Relaxed structures: P63/mmc Ti(0001) on P63/mcm Nb5N6(0001)

3 cells of Ti(0001) on 1 of Nb5N6(0001), with [1-100] along [11-20]; the film is strained by +2.5% and +2.5% in the plane and −1.5% along its normal. The learned potential PET-MAD placed the film on the substrate, for up to three pairs of terminations. DFT then relaxed up to 6 Å on each side of the interface, with the rest of the substrate held and the rest of the film rigid, and the same atoms of each slab alone.

The interface (N18Nb15Ti15), relaxed in r2SCAN+rVV10:
48
Lattice="5.1997 0 0 -2.5999 4.5031 0 0 0 38.4" pbc="T T F"
Nb 2.602 1.495 6.926
N 1.774 0.042 7.823
N 4.275 1.511 7.821
N 1.756 2.943 7.816
Nb 0.817 1.484 9.171
Nb -1.718 3.052 9.172
Nb 0.909 4.462 9.171
N 1.768 0.008 10.487
N 4.308 1.524 10.485
N 1.727 2.965 10.486
Nb 2.603 1.497 11.764
Nb 0 2.998 11.758
N 3.43 0 13.034
N 0.885 1.532 13.034
N -1.715 2.971 13.034
Nb 1.687 0 14.364
Nb -0.843 1.461 14.364
Nb 1.756 3.042 14.364
N 3.43 0 15.695
N 0.885 1.532 15.695
N -1.715 2.971 15.695
Nb 2.595 1.5 16.974
Nb 0.001 3.003 16.978
N 4.325 1.51 18.227
N 1.725 2.997 18.234
N -0.863 4.501 18.229
Nb 3.486 0.007 19.546
Nb 0.853 1.482 19.544
Nb 3.451 3.024 19.542
N -0.861 1.517 20.911
N 1.712 3.02 20.912
N -0.876 4.497 20.914
Ti 5.16 0.017 22.145
Ti 0.008 3.045 22.14
Nb 2.589 1.522 22.246
Ti 3.403 0.113 24.512
Ti 0.956 0.41 24.625
Ti -0.832 2.378 24.63
Ti 1.899 2.712 24.794
Ti 2.653 1.414 27.11
Ti 0.053 2.915 27.11
Ti -2.546 4.416 27.11
Ti -0.817 1.415 29.432
Ti 1.783 2.917 29.432
Ti -0.817 4.418 29.432
Ti 2.646 1.413 31.569
Ti 0.046 2.914 31.569
Ti 2.646 4.415 31.569

The strained slab of P63/mmc Ti(0001) alone (Ti15), relaxed in r2SCAN+rVV10:
15
Lattice="5.1997 0 0 -2.5999 4.5031 0 0 0 22.4" pbc="T T F"
Ti 2.67 1.396 6.772
Ti 0.071 2.893 6.776
Ti -2.533 4.396 6.776
Ti -0.797 1.397 8.891
Ti 1.807 2.897 8.891
Ti -0.793 4.401 8.886
Ti 2.678 1.404 11.202
Ti 0.078 2.905 11.202
Ti -2.522 4.406 11.202
Ti -0.793 1.406 13.524
Ti 1.807 2.907 13.524
Ti -0.793 4.408 13.524
Ti 2.671 1.403 15.66
Ti 0.071 2.904 15.66
Ti -2.529 4.405 15.66
